Relaxed point defects in BaIn2O4 (P21/c)

Each is one defect in a periodic cell, named by the atoms that it adds and removes. Nearby atoms may have rearranged, and its site needn't be the most stable one. Unless it was free, the lattice is the bulk crystal's, which may come from another functional.

Cu in place of one Ba atom (Ba15CuIn32O64, charge -1), loosely relaxed in r2SCAN:
112
Lattice="0 -11.6942 0 10.4237 -5.8471 -0.0104 -4.9525 0 13.6042" pbc="T T T"
O 6.496 -15.067 0.259
O 6.507 -9.208 0.285
In 5.51 -13.189 0.742
O 9.164 -16.463 0.799
Ba 9.277 -13.131 0.773
O 9.199 -10.484 0.755
Ba 9.265 -7.393 0.774
In 5.525 -7.322 0.774
In 2.487 -13.154 0.944
O 4.025 -11.394 0.868
In 2.5 -7.294 0.932
O 4.045 -5.524 0.869
O 1.439 -9.029 1.54
O 1.393 -3.163 1.567
O 1.45 -11.748 2.089
O 1.466 -5.874 2.063
O 6.602 -12.876 2.465
O 6.641 -6.998 2.492
Ba 6.924 -16.086 2.619
O 3.885 -14.042 2.561
In -0.041 -10.256 2.556
In 3.038 -10.21 2.589
Ba 6.92 -10.244 2.638
O 3.918 -8.18 2.574
In -0.07 -4.383 2.576
In 2.99 -4.349 2.601
O 9.234 -14.411 2.995
O 9.22 -8.541 3.181
O -1.209 -5.728 3.692
O -1.207 -11.305 4.021
In 4.981 -13.109 4.145
O 4.295 -11.1 4.052
In 8.045 -13.234 4.249
O 1.558 -9.979 4.233
Ba 1.094 -7.367 4.172
In 4.957 -7.284 4.198
O 4.055 -5.279 4.176
Ba 1.045 -1.453 4.246
In 8.055 -7.222 4.348
O 1.375 -4.097 4.293
O 6.409 -14.604 4.685
O 6.498 -8.779 4.74
O 6.46 -6.115 5.241
O 6.661 -11.919 5.264
Cu -1.16 -9.847 5.302
In 5.442 -10.225 5.826
In 5.47 -4.368 5.85
O 3.871 -14.306 5.867
O 3.85 -8.469 5.904
O -1.174 -8.044 5.985
Ba -1.362 -4.418 5.987
In 2.411 -4.429 6.042
In 2.306 -10.229 6.138
O -1.238 -1.881 6.091
O 1.389 -6.321 6.523
O 1.467 -12.154 6.587
O 3.999 -11.257 6.994
O 3.985 -5.423 7.035
In 3.068 -13.166 7.51
O 6.681 -9.898 7.541
In 3.034 -7.275 7.54
Ba 6.842 -13.158 7.612
Ba 6.864 -7.224 7.629
O 6.469 -15.725 7.654
In -0.008 -13.118 7.745
In 0.004 -7.445 7.703
O 1.593 -3.259 7.686
O 1.62 -9.078 7.802
O -1.13 -5.718 8.309
O -1.15 -11.541 8.509
O -0.98 -2.951 8.843
O -1.005 -8.755 8.955
O 4.062 -13.414 9.3
In -2.583 -10.194 9.258
O 4.073 -7.574 9.305
In -2.548 -4.374 9.311
Ba 4.379 -16.067 9.4
Ba 4.419 -10.216 9.373
O 1.381 -6.43 9.392
In 0.513 -4.449 9.383
O 1.337 -12.278 9.461
In 0.451 -10.299 9.46
O 6.68 -11.798 9.943
O 6.679 -5.926 9.999
O -3.694 -8.869 10.446
O -3.698 -3.029 10.42
In 2.468 -13.213 10.987
Ba -1.444 -13.12 10.966
In 5.533 -13.135 11.049
O 1.559 -9.351 11.037
In 2.461 -7.359 10.976
Ba -1.443 -7.288 11.017
In 5.525 -7.291 11.039
O 1.595 -3.521 10.996
O -1.094 -4.671 11.075
O -1.143 -10.506 11.172
O 3.988 -11.686 11.534
O 3.979 -5.853 11.557
O 4.082 -14.423 12.026
O 4.076 -8.584 11.99
O 1.433 -12.016 12.733
In 2.957 -10.258 12.654
Ba -3.78 -10.226 12.731
O 1.409 -6.173 12.717
In 2.974 -4.419 12.681
In -0.045 -4.364 12.834
Ba -3.807 -4.347 12.756
In -0.044 -10.198 12.874
O -3.729 -6.995 12.856
O -3.751 -1.196 12.868
O -1.035 -2.493 13.321
O -1.013 -8.32 13.353

Cu in place of one Ba atom (Ba15CuIn32O64, charge +1, atomic moments summing to 1.8 μB), loosely relaxed in r2SCAN:
112
Lattice="0 -11.6942 0 10.4237 -5.8471 -0.0104 -4.9525 0 13.6042" pbc="T T T"
O 6.501 -15.097 0.235
O 6.522 -9.225 0.216
In 5.569 -13.198 0.712
In 5.55 -7.347 0.72
O 9.24 -16.299 0.8
O 9.221 -10.563 0.823
Ba 9.378 -13.22 0.862
O 4.126 -11.385 0.861
Ba 9.319 -7.36 0.903
O 4.102 -5.536 0.893
In 2.524 -13.145 0.982
In 2.533 -7.304 1.006
O 1.52 -9.084 1.535
O 1.412 -3.158 1.595
O 6.908 -12.82 2.238
O 1.587 -11.699 2.224
O 1.548 -5.921 2.155
O 6.8 -7.049 2.342
In 3.158 -10.182 2.442
Ba 6.904 -10.195 2.544
O 4.117 -8.242 2.507
O 3.983 -14.007 2.567
In 0.042 -10.212 2.603
In 0.009 -4.542 2.634
Ba 6.914 -4.459 2.57
In 3.025 -4.36 2.592
O 9.161 -8.856 3.305
O -1.088 -8.586 3.356
O -1.161 -11.618 3.596
O -0.885 -6.008 3.924
In 7.844 -13.151 4.139
In 7.993 -7.351 4.217
O 4.134 -5.251 4.169
O 1.46 -4.019 4.241
Ba 1.004 -1.524 4.24
In 4.75 -13.108 4.325
O 3.857 -11.064 4.256
In 4.869 -7.285 4.254
O 6.373 -14.606 4.63
O 1.071 -9.396 4.584
Cu 0.183 -7.603 4.602
O 6.423 -8.78 4.688
O 6.434 -11.898 5.11
O 6.544 -6.064 5.182
In 5.399 -4.37 5.81
O 3.866 -14.284 5.937
In 5.413 -10.186 5.86
Ba -1.375 -10.355 5.96
In 2.384 -10.159 6.02
O 3.964 -8.459 5.977
O -1.253 -7.676 5.975
In 2.324 -4.578 5.97
Ba -1.351 -4.365 5.994
O -1.311 -1.709 6.065
O 1.324 -6.57 6.163
O 1.389 -12.049 6.507
O 3.985 -11.247 7.037
O 3.911 -5.449 7.009
O 6.644 -15.776 7.5
In 2.969 -13.099 7.538
O 6.735 -9.959 7.512
In 2.985 -7.314 7.539
Ba 6.746 -7.274 7.638
O 1.501 -3.289 7.57
In -0.013 -13.151 7.732
Ba 6.7 -13.104 7.657
In 0.039 -7.331 7.732
O 1.606 -9.083 7.772
O -1.07 -5.636 8.341
O -1.11 -11.463 8.389
O -1.039 -8.734 8.809
O -1.017 -2.898 8.856
O 1.494 -6.378 9.228
O 4.075 -13.411 9.262
In -2.575 -10.191 9.306
O 4.1 -7.56 9.296
In -2.542 -4.356 9.342
Ba 4.374 -16.053 9.37
O 1.386 -12.284 9.353
In 0.503 -10.26 9.399
Ba 4.4 -10.188 9.394
In 0.518 -4.399 9.378
O 6.693 -11.788 9.953
O 6.687 -5.93 9.977
O -3.731 -8.836 10.368
O -3.701 -3.013 10.436
O 1.64 -3.504 10.943
In 2.481 -13.187 10.967
Ba -1.432 -13.113 10.997
O 1.598 -9.32 10.974
Ba -1.452 -7.296 10.998
In 2.495 -7.334 10.955
In 5.539 -13.106 11.075
O -1.108 -10.47 11.069
In 5.547 -7.272 11.087
O -1.07 -4.667 11.068
O 4.003 -11.658 11.526
O 4.007 -5.811 11.538
O 4.088 -14.378 12.023
O 4.093 -8.536 12.058
O 1.404 -12.015 12.637
O 1.41 -6.176 12.638
In 3.014 -10.251 12.68
Ba -3.811 -10.172 12.713
In 3.002 -4.391 12.668
In -0.013 -10.195 12.793
In -0.044 -4.373 12.837
Ba -3.794 -4.333 12.789
O -3.688 -7.002 12.874
O -3.71 -1.121 12.911
O -1.022 -8.344 13.332
O -1.02 -2.487 13.337

Cu in place of one Ba atom (Ba15CuIn32O64, atomic moments summing to 1 μB), relaxed in r2SCAN:
112
Lattice="0 -11.6942 0 10.4237 -5.8471 -0.0104 -4.9525 0 13.6042" pbc="T T T"
O 6.522 -15.067 0.241
O 6.519 -9.214 0.237
In 5.556 -13.189 0.734
In 5.55 -7.329 0.724
O 9.236 -16.335 0.783
O 9.186 -10.589 0.833
Ba 9.368 -13.228 0.867
O 4.106 -11.375 0.883
Ba 9.322 -7.374 0.913
O 4.12 -5.523 0.882
In 2.515 -13.136 0.978
In 2.53 -7.313 0.998
O 1.504 -9.084 1.503
O 1.373 -3.126 1.592
O 1.555 -5.872 2.072
O 1.577 -11.703 2.224
O 6.719 -12.848 2.422
O 6.732 -7.036 2.397
O 3.954 -14.028 2.549
In 3.11 -10.162 2.503
O 4.083 -8.231 2.508
In 0.033 -10.224 2.59
Ba 6.889 -10.213 2.569
In 0.001 -4.538 2.636
In 3.025 -4.352 2.581
Ba 6.936 -4.437 2.58
O 9.152 -8.846 3.294
O -1.072 -8.596 3.318
O -1.164 -11.621 3.601
O -0.816 -6.021 3.918
In 4.894 -13.097 4.21
O 3.93 -11.081 4.231
In 4.9 -7.277 4.233
In 8.004 -7.345 4.238
O 4.135 -5.253 4.158
O 1.477 -4.019 4.225
Ba 1.025 -1.525 4.243
In 7.958 -13.168 4.27
Cu 0.355 -7.617 4.437
O 1.186 -9.451 4.476
O 6.431 -14.63 4.65
O 6.439 -8.778 4.699
O 6.499 -11.858 5.125
O 6.549 -6.055 5.195
In 5.389 -4.354 5.808
O 3.934 -14.253 5.893
In 5.417 -10.187 5.863
Ba -1.379 -10.292 5.955
In 2.395 -10.162 6.016
O 3.973 -8.457 5.979
In 2.312 -4.617 5.958
Ba -1.374 -4.394 5.989
O -1.296 -1.734 6.07
O -1.527 -7.671 6.184
O 1.332 -6.585 6.151
O 1.406 -12.06 6.514
O 3.984 -11.237 7.043
O 3.907 -5.451 7.007
O 6.62 -15.81 7.528
In 3.004 -13.125 7.487
O 6.729 -9.94 7.529
In 2.958 -7.321 7.544
Ba 6.671 -13.118 7.63
Ba 6.74 -7.254 7.633
O 1.525 -3.291 7.553
In -0.007 -13.139 7.734
O 1.587 -9.095 7.744
In -0.036 -7.343 7.653
O -1.115 -11.448 8.371
O -1.037 -5.606 8.364
O -0.988 -8.737 8.886
O -1 -2.888 8.863
O 1.503 -6.388 9.219
O 4.036 -13.416 9.266
In -2.563 -10.181 9.31
O 4.108 -7.569 9.288
In -2.534 -4.348 9.342
Ba 4.379 -16.057 9.358
O 1.346 -12.277 9.392
In 0.511 -10.251 9.411
Ba 4.413 -10.189 9.392
In 0.531 -4.405 9.37
O 6.699 -11.781 9.961
O 6.702 -5.927 9.992
O -3.735 -8.835 10.368
O -3.69 -3.017 10.456
In 2.501 -7.333 10.941
In 2.476 -13.187 10.966
Ba -1.423 -13.109 10.995
O 1.62 -9.324 10.986
Ba -1.45 -7.275 10.992
O 1.63 -3.507 10.954
In 5.533 -13.104 11.067
O -1.112 -10.482 11.104
In 5.552 -7.275 11.088
O -1.071 -4.658 11.082
O 3.996 -11.656 11.521
O 4.009 -5.812 11.517
O 4.083 -14.377 12.024
O 4.1 -8.533 12.069
O 1.428 -6.164 12.648
O 1.42 -12.008 12.683
Ba -3.808 -10.173 12.7
In 3.006 -10.246 12.68
In 3.007 -4.398 12.664
In -0.025 -10.192 12.828
In -0.028 -4.353 12.836
Ba -3.793 -4.347 12.809
O -3.713 -7.016 12.875
O -3.721 -1.115 12.915
O -1.013 -8.321 13.323
O -1.019 -2.478 13.335

Cu in place of one Ba atom (Ba15CuIn32O64, charge -3), loosely relaxed in r2SCAN:
112
Lattice="0 -11.6942 0 10.4237 -5.8471 -0.0104 -4.9525 0 13.6042" pbc="T T T"
O 6.521 -9.198 0.25
O 6.497 -15.051 0.259
O 9.228 -16.407 0.736
In 5.514 -13.165 0.71
O 9.254 -10.565 0.739
In 5.503 -7.349 0.763
Ba 9.285 -13.202 0.888
O 4.035 -11.386 0.862
Ba 9.278 -7.354 0.863
O 3.982 -5.545 0.922
In 2.497 -13.194 0.994
In 2.481 -7.313 1.042
O 1.431 -9.094 1.437
O 1.424 -3.304 1.542
O 1.49 -11.741 2.143
O 6.505 -12.878 2.496
O 4.051 -8.261 2.5
O 6.643 -7.032 2.485
O 1.506 -6.14 2.516
O 3.822 -14.065 2.625
Ba 6.88 -10.254 2.598
In -0.026 -10.182 2.587
In 3.014 -10.169 2.581
In -0.031 -4.525 2.614
Ba 6.883 -4.419 2.608
In 2.986 -4.413 2.673
O 9.007 -14.582 3.087
O 9.24 -8.666 3.168
O 8.994 -11.503 3.605
O -1.141 -11.58 3.686
In 4.945 -13.124 4.182
O 3.995 -11.12 4.224
O 1.445 -9.511 4.245
Cu 1.459 -7.407 4.185
In 4.927 -7.299 4.214
In 8.037 -7.331 4.248
O 4.158 -5.256 4.215
Ba 1.066 -1.496 4.224
In 8.052 -13.197 4.273
O 1.376 -4.017 4.298
O 6.47 -14.647 4.732
O 6.503 -8.802 4.722
O 6.514 -11.924 5.216
O 6.591 -6.065 5.245
O 3.899 -14.303 5.904
In 5.449 -10.225 5.858
Ba -1.339 -4.434 5.932
In 5.431 -4.37 5.856
Ba -1.349 -10.236 5.961
In 2.433 -10.172 5.982
O 4.029 -8.476 5.987
In 2.389 -4.515 6.011
O -1.271 -1.794 6.072
O -1.469 -7.625 6.169
O 1.46 -6.487 6.21
O 1.411 -12.042 6.488
O 4.004 -11.248 7.064
O 3.992 -5.425 7.074
In 3.022 -13.117 7.499
O 6.742 -9.95 7.542
In 3.018 -7.302 7.519
O 6.683 -15.776 7.566
Ba 6.734 -13.105 7.634
In 0.032 -7.327 7.616
Ba 6.798 -7.277 7.64
O 1.555 -3.253 7.622
In 0.019 -13.149 7.72
O 1.59 -9.093 7.686
O -1.036 -5.612 8.349
O -1.116 -11.465 8.358
O -0.972 -8.727 8.857
O -0.985 -2.875 8.887
O 4.094 -13.413 9.279
In -2.532 -10.176 9.34
O 4.119 -7.578 9.289
O 1.488 -6.395 9.264
In -2.507 -4.352 9.331
Ba 4.42 -16.033 9.396
O 1.387 -12.269 9.366
In 0.538 -10.248 9.378
Ba 4.435 -10.199 9.383
In 0.554 -4.406 9.375
O 6.72 -11.767 10.005
O 6.706 -5.912 10.007
O -3.678 -8.829 10.448
O -3.678 -2.983 10.389
In 2.491 -13.187 10.964
Ba -1.422 -13.105 10.992
O 1.625 -9.336 10.978
Ba -1.408 -7.27 10.986
In 2.482 -7.336 10.952
O 1.65 -3.502 10.968
In 5.554 -13.105 11.105
O -1.087 -10.488 11.079
In 5.536 -7.273 11.06
O -1.074 -4.65 11.085
O 4.003 -11.658 11.502
O 3.997 -5.818 11.517
O 4.108 -14.392 12.044
O 4.112 -8.56 12.028
O 1.426 -12.001 12.685
Ba -3.808 -10.241 12.734
In 2.987 -10.25 12.664
O 1.394 -6.162 12.705
In 2.974 -4.401 12.669
Ba -3.817 -4.316 12.716
In -0.051 -10.192 12.853
In -0.068 -4.385 12.886
O -3.737 -1.2 12.902
O -3.752 -6.926 12.953
O -1.052 -8.325 13.311
O -1.043 -2.499 13.326
